Relaxed structures from a DFT study of the reaction Si-C + NH3 → Si-NH2 + H-C of one molecule with one Si-C bond in amorphous silicon oxycarbide with 9% C and no H (modelled as Si42C10O64)

They can include metastable forms, forms that only their symmetry keeps from distorting, and reference structures, such as a clean host or a free molecule. Many lattices were held, and may come from another functional. Learned potentials proposed many of the starting structures, and made any amorphous part.

A cell of the film with the gas or its products, at a minimum along the reaction's path (10 C, 3 H, 1 N, 64 O and 42 Si atoms), relaxed in r2SCAN+rVV10:
120
Lattice="11.4653 -0.0098 0.0348 -0.0104 11.7536 -0.1837 0.0364 -0.1831 11.8966" pbc="T T T"
Si 0.849 6.272 -0.067
Si 11.265 8.923 -0.033
H 10.207 1.667 0.071
Si 8.1 8.556 0.096
Si 5.305 9.408 0.233
O 3.288 0.428 0.318
Si 2.519 3.967 0.335
H 10.836 0.126 0.375
Si 5.518 3.883 0.606
O 9.198 5.357 0.563
O 0.302 10.249 0.72
N 10.503 0.997 0.766
O 1.076 3.394 0.818
C 9.764 8.244 0.938
Si 8.678 3.868 0.984
O 3.925 9.163 1.084
C 6.891 9.419 1.211
Si 9.933 6.448 1.532
C 7.45 1.022 1.567
C 3.842 3.873 1.618
H 8.545 1.128 1.657
C 0.244 5.937 1.667
C 6.981 3.979 1.816
Si 3.199 0.036 1.908
Si 0.139 4.067 1.987
O 4.08 6.731 1.951
Si 7.464 11.064 2.02
C 9.986 3.25 2.131
O 9.084 10.787 2.197
O 4.686 11.384 2.18
Si 0.619 10.581 2.278
O 2.239 10.621 2.342
Si 10.632 1.423 2.404
Si 3.729 8.251 2.415
O 6.774 6.773 2.489
Si 9.601 9.275 2.534
O 2.831 1.404 2.644
Si 6.837 8.371 2.721
O 0.294 0.341 2.803
Si 6.853 2.36 2.753
Si 3.85 5.355 2.774
O 2.121 8.07 2.866
O 9.329 6.193 3.034
Si 3.816 2.605 3.052
Si 6.687 5.287 3.14
O 11.119 9.512 3.149
Si 1.188 6.7 3.151
O 5.341 2.105 3.304
O 0.806 3.576 3.413
O 8.344 8.667 3.411
C 5.218 8.886 3.535
O 6.777 11.16 3.544
O 5.17 4.981 3.621
Si 5.202 10.718 3.567
Si 9.427 3.057 3.886
O 10.12 1.584 4.009
O 7.837 2.671 4.024
C 2.449 5.65 3.99
O 0.01 6.69 4.311
O 3.148 3.09 4.478
Si 10.035 5.941 4.488
Si 1.824 4.04 4.585
O 7.398 5.314 4.604
O 4.165 11.174 4.732
O 9.951 4.321 4.786
O 4.525 6.953 5.15
Si 5.457 8.227 5.239
Si 3.018 6.574 5.478
O 9.287 6.659 5.72
O 6.908 7.689 5.697
Si 7.708 6.291 5.859
O 2.073 7.865 5.898
O 1.063 4.107 6.034
Si 4.097 10.61 6.254
O 4.962 9.246 6.374
O 3.322 5.733 6.846
O 2.628 10.258 6.839
O 4.929 -0.055 7.249
O 7.451 5.513 7.235
Si 1.935 8.833 7.23
Si 0.83 4.481 7.604
O 0.44 9.175 7.767
O 1.203 6.021 8.046
O 10.771 4.585 8.193
Si 2.782 6.361 8.25
O 2.815 7.984 8.362
O 1.821 3.502 8.455
Si 5.7 0 8.639
O 9.425 10.058 8.615
O 6.512 1.39 8.669
O 10.295 7.362 8.744
O 6.782 10.574 8.728
O 4.482 3.068 8.793
Si 7.417 5.275 8.828
Si 10.646 8.951 8.831
O 6.955 3.803 9.258
Si 10.385 5.807 9.265
Si 3.151 3.77 9.351
O 3.398 5.405 9.392
O 6.322 6.32 9.409
Si 5.889 2.636 9.498
O 8.838 5.471 9.558
Si 8.16 10.496 9.605
O 4.458 0.128 9.703
O 11.065 9.258 10.364
O 11.329 5.694 10.62
O 8.181 9.243 10.629
O 8.161 0.142 10.69
O 2.961 3.101 10.82
Si 6.071 6.535 10.991
O 5.232 7.924 11.128
Si 4.673 0.374 11.293
C 5.761 2.033 11.316
O 5.425 10.701 11.45
O 8.51 2.661 11.6
O 5.53 5.1 11.598
Si 7.511 1.335 11.664
O 7.494 6.919 11.672
O 2.309 5.344 11.78
O 1.072 7.695 11.76

A cell of the film after the reaction (10 C, 3 H, 1 N, 64 O and 42 Si atoms), relaxed in r2SCAN+rVV10:
120
Lattice="11.4653 -0.0098 0.0348 -0.0104 11.7536 -0.1837 0.0364 -0.1831 11.8966" pbc="T T T"
Si 0.86 6.265 -0.057
O 1.055 7.875 -0.104
H 10.242 1.593 0.034
Si 11.276 8.912 -0.046
Si 8.116 8.571 0.109
Si 5.322 9.422 0.246
H 10.313 11.734 0.22
O 3.33 0.482 0.329
Si 2.533 3.943 0.343
Si 5.544 3.876 0.596
O 9.213 5.37 0.575
O 0.27 10.284 0.649
N 10.007 0.888 0.726
O 1.09 3.354 0.827
Si 8.685 3.882 0.988
C 9.783 8.258 0.956
O 3.942 9.168 1.098
C 6.914 9.441 1.228
H 6.079 0.822 1.461
C 7.165 0.98 1.547
Si 9.95 6.454 1.548
C 3.861 3.864 1.624
C 0.258 5.919 1.675
C 6.996 3.987 1.826
Si 3.203 0.065 1.908
O 4.094 6.728 1.942
Si 0.158 4.039 1.997
C 9.997 3.227 2.116
Si 7.49 11.085 2.055
Si 0.599 10.668 2.189
O 9.105 10.839 2.232
O 4.663 11.365 2.211
Si 10.45 1.375 2.317
O 2.207 10.662 2.293
Si 3.745 8.244 2.418
O 6.804 6.787 2.496
Si 9.626 9.309 2.538
O 0.287 0.462 2.589
O 2.855 1.417 2.68
Si 6.861 8.384 2.732
Si 6.865 2.386 2.785
Si 3.868 5.353 2.768
O 2.139 8.07 2.868
O 9.344 6.183 3.045
Si 3.837 2.619 3.085
Si 6.706 5.301 3.145
O 11.143 9.612 3.122
Si 1.21 6.696 3.153
O 5.36 2.14 3.372
O 0.813 3.579 3.432
O 8.375 8.694 3.417
C 5.232 8.874 3.548
O 5.188 4.997 3.62
Si 5.201 10.703 3.587
O 6.773 11.158 3.568
O 10.012 1.494 3.942
Si 9.441 3.033 3.88
O 7.843 2.711 4.048
C 2.473 5.652 3.993
O 0.028 6.688 4.309
O 3.159 3.103 4.505
Si 10.06 5.922 4.492
Si 1.834 4.048 4.597
O 7.411 5.329 4.612
O 4.151 11.151 4.743
O 9.977 4.295 4.777
O 4.567 6.931 5.191
Si 5.479 8.221 5.253
Si 3.047 6.566 5.486
O 9.319 6.641 5.726
O 6.947 7.711 5.696
Si 7.733 6.305 5.864
O 2.103 7.86 5.896
O 1.067 4.112 6.043
Si 4.101 10.598 6.269
O 4.972 9.238 6.386
O 3.321 5.718 6.855
O 2.635 10.25 6.861
O 4.937 -0.058 7.244
O 7.47 5.541 7.244
Si 1.944 8.82 7.231
Si 0.841 4.471 7.616
O 0.44 9.153 7.745
O 1.207 6.012 8.062
O 10.783 4.562 8.21
Si 2.787 6.35 8.259
O 2.818 7.972 8.369
O 1.837 3.492 8.461
Si 5.717 0.001 8.629
O 6.53 1.39 8.644
O 9.428 10.034 8.601
O 10.287 7.335 8.701
O 6.786 10.561 8.713
O 4.502 3.066 8.792
Si 7.432 5.284 8.833
Si 10.644 8.919 8.803
O 6.972 3.807 9.228
Si 10.393 5.796 9.265
Si 3.171 3.759 9.355
O 3.407 5.398 9.402
O 6.34 6.329 9.422
Si 5.918 2.634 9.489
O 8.85 5.463 9.576
Si 8.166 10.489 9.589
O 4.477 0.134 9.696
O 11.072 9.193 10.337
O 8.164 0.146 10.643
O 11.337 5.713 10.624
O 8.198 9.257 10.641
O 2.978 3.087 10.824
Si 6.093 6.543 11.005
O 5.256 7.933 11.146
Si 4.706 0.4 11.279
C 5.812 2.041 11.296
O 5.425 10.707 11.452
O 8.515 2.706 11.592
O 5.554 5.107 11.608
Si 7.608 1.322 11.687
O 7.516 6.932 11.682
O 2.309 5.319 11.787

A cell of the film with the gas or its products, at a minimum along the reaction's path (10 C, 3 H, 1 N, 64 O and 42 Si atoms), relaxed in r2SCAN+rVV10:
120
Lattice="11.4653 -0.0098 0.0348 -0.0104 11.7536 -0.1837 0.0364 -0.1831 11.8966" pbc="T T T"
Si 11.326 8.89 -0.071
Si 0.885 6.279 -0.042
O 1.124 7.883 0.027
Si 8.121 8.652 0.072
Si 5.199 9.49 0.228
Si 2.56 3.941 0.351
O 0.289 10.348 0.428
O 9.248 5.458 0.536
O 3.47 0.962 0.571
Si 5.572 3.942 0.581
O 1.13 3.329 0.846
C 9.804 8.293 0.927
Si 8.71 3.984 0.957
O 3.851 9.254 1.136
C 6.86 9.568 1.141
Si 9.993 6.502 1.536
C 3.89 3.933 1.63
C 7.85 1.198 1.683
C 0.282 5.904 1.688
C 7.026 4.103 1.786
O 4.088 6.813 1.932
Si 0.386 10.941 1.921
Si 3.18 0.321 2.016
O 11.15 0.623 1.972
Si 0.182 3.985 2.023
Si 7.466 11.209 1.983
C 9.95 3.27 2.122
O 9.062 10.838 2.11
O 1.959 11.069 2.186
O 4.578 11.415 2.247
Si 9.776 1.401 2.348
O 6.804 6.895 2.432
Si 3.727 8.316 2.439
Si 9.627 9.356 2.474
Si 6.847 8.494 2.672
Si 6.969 2.514 2.761
Si 3.89 5.433 2.751
O 2.131 8.171 2.894
O 2.869 1.562 2.962
O 9.372 6.266 3.036
O 11.121 9.842 2.978
Si 3.936 2.748 3.142
Si 6.741 5.415 3.106
Si 1.237 6.769 3.145
O 5.454 2.171 3.263
O 8.366 8.772 3.357
O 0.883 3.615 3.467
C 5.244 8.954 3.543
O 6.758 11.271 3.493
O 5.228 5.078 3.581
Si 5.195 10.783 3.586
Si 9.455 3.162 3.941
O 9.906 1.573 4.027
C 2.511 5.758 4.001
O 7.835 2.937 4.091
O 0.055 6.826 4.296
Si 10.101 6.04 4.483
O 3.317 3.305 4.571
Si 1.91 4.14 4.613
O 7.438 5.483 4.577
O 10.056 4.415 4.787
O 4.194 11.217 4.793
O 4.688 6.974 5.197
Si 5.553 8.3 5.239
Si 3.151 6.66 5.482
O 9.364 6.739 5.725
O 7.038 7.85 5.676
Si 7.774 6.421 5.848
O 2.298 8.021 5.906
O 1.144 4.189 6.061
Si 4.308 10.711 6.329
O 5.068 9.291 6.403
O 3.397 5.799 6.847
O 5.322 0.033 7.125
O 2.879 10.395 7.06
O 7.475 5.656 7.224
Si 2.153 8.931 7.27
Si 0.936 4.536 7.636
O 0.633 9.262 7.728
O 1.317 6.068 8.104
O 10.873 4.625 8.22
Si 2.899 6.402 8.273
O 2.958 8.023 8.407
Si 6.1 0.176 8.519
O 1.942 3.54 8.46
O 10.397 7.393 8.504
O 6.832 1.607 8.6
O 7.145 10.733 8.616
Si 10.814 8.948 8.734
O 9.695 10.167 8.658
O 4.61 3.078 8.829
Si 7.46 5.442 8.825
Si 10.459 5.904 9.21
H 2.657 11.477 9.203
O 7.009 3.99 9.306
Si 3.28 3.801 9.362
O 3.531 5.433 9.397
O 6.354 6.477 9.408
O 4.884 0.272 9.55
Si 6.062 2.719 9.523
O 8.902 5.646 9.516
Si 8.412 10.6 9.623
O 11.256 8.998 10.266
N 2.627 0.052 10.354
H 2.068 0.909 10.38
O 11.362 5.855 10.602
O 8.33 9.311 10.598
H 2.104 11.121 10.735
O 8.331 0.197 10.783
O 3.025 3.098 10.816
Si 6.064 6.62 10.996
Si 4.495 0.46 11.145
O 5.167 7.965 11.177
C 5.875 2.086 11.325
O 5.088 10.724 11.389
O 8.613 2.789 11.56
O 5.547 5.176 11.586
Si 7.675 1.433 11.724
O 2.308 5.298 11.742
O 7.489 7.029 11.664

A cell of the film with the gas or its products, at a minimum along the reaction's path (10 C, 3 H, 1 N, 64 O and 42 Si atoms), relaxed in r2SCAN+rVV10:
120
Lattice="11.4653 -0.0098 0.0348 -0.0104 11.7536 -0.1837 0.0364 -0.1831 11.8966" pbc="T T T"
Si 0.866 6.376 -0.071
O 1.076 7.991 -0.067
Si 8.084 8.723 0.102
Si 5.109 9.646 0.087
O 3.369 0.758 0.306
Si 2.556 4.078 0.331
O 0.228 10.429 0.4
O 9.267 5.539 0.521
Si 5.59 4.058 0.597
O 1.129 3.462 0.82
Si 8.718 4.076 0.949
C 9.78 8.375 0.929
C 6.827 9.604 1.147
O 3.878 9.373 1.172
Si 9.982 6.596 1.526
C 3.906 4.051 1.587
C 7.865 1.271 1.655
C 0.272 6.008 1.663
C 7.035 4.195 1.783
Si 3.117 0.354 1.879
O 4.109 6.908 1.943
Si 0.339 11.009 1.893
Si 7.441 11.263 1.929
O 11.131 0.704 1.966
Si 0.163 4.08 1.995
C 9.938 3.356 2.116
O 9.042 10.915 2.117
O 1.915 11.133 2.15
O 4.508 11.553 2.244
Si 9.763 1.484 2.345
O 6.78 6.972 2.458
Si 3.753 8.412 2.452
Si 9.598 9.432 2.481
O 2.819 1.709 2.654
Si 6.967 2.584 2.731
Si 3.899 5.519 2.743
Si 6.824 8.577 2.671
O 2.147 8.235 2.889
Si 3.914 2.819 3.036
O 9.354 6.337 3.019
O 11.1 9.916 2.971
Si 6.736 5.492 3.119
Si 1.234 6.841 3.122
O 5.431 2.242 3.181
O 0.838 3.677 3.438
O 8.348 8.845 3.376
O 6.721 11.398 3.436
O 5.222 5.134 3.588
C 5.233 9.07 3.556
Si 5.167 10.903 3.559
Si 9.438 3.249 3.934
O 9.891 1.662 4.024
C 2.495 5.791 3.966
O 7.814 3.011 4.072
O 0.048 6.888 4.271
O 3.269 3.287 4.482
Si 10.083 6.127 4.467
Si 1.89 4.169 4.567
O 7.427 5.563 4.59
O 10.026 4.504 4.789
O 4.204 11.35 4.796
O 4.616 7.087 5.144
Si 5.505 8.398 5.246
Si 3.1 6.705 5.442
O 9.346 6.862 5.691
O 6.971 7.917 5.722
Si 7.765 6.515 5.849
O 2.162 8.004 5.853
O 1.137 4.202 6.023
Si 4.146 10.76 6.303
O 4.982 9.38 6.406
O 3.385 5.862 6.813
O 2.674 10.397 6.888
O 7.526 5.72 7.218
Si 1.969 8.953 7.178
O 4.98 0.07 7.33
Si 0.895 4.563 7.591
O 0.455 9.276 7.654
O 1.251 6.115 8.008
O 10.837 4.651 8.187
Si 2.823 6.464 8.213
O 2.827 8.093 8.334
O 1.91 3.607 8.442
O 10.298 7.413 8.51
O 9.482 10.168 8.585
Si 5.791 0.175 8.693
O 6.62 1.552 8.694
Si 10.654 8.991 8.697
O 4.58 3.197 8.839
Si 7.482 5.463 8.807
O 6.857 10.74 8.794
O 7.034 3.982 9.21
Si 10.436 5.921 9.197
Si 3.228 3.891 9.355
O 3.45 5.533 9.368
O 6.382 6.497 9.395
Si 6.011 2.806 9.526
O 8.9 5.616 9.551
Si 8.268 10.653 9.625
H 3.839 9.544 9.7
O 4.575 0.332 9.783
O 11.119 9.103 10.223
O 11.375 5.892 10.563
O 8.278 9.398 10.636
O 8.326 0.302 10.716
N 3.575 9.678 10.675
H 3.009 10.526 10.732
O 3.027 3.217 10.82
H 2.964 8.894 10.915
Si 6.123 6.675 10.986
O 5.232 7.998 11.181
Si 4.822 0.67 11.362
C 5.933 2.23 11.37
O 8.651 2.888 11.54
O 5.577 5.234 11.547
O 5.598 11.059 11.636
Si 7.745 1.522 11.711
O 2.319 5.442 11.745
O 7.542 7.067 11.652
Si 11.287 8.803 11.78
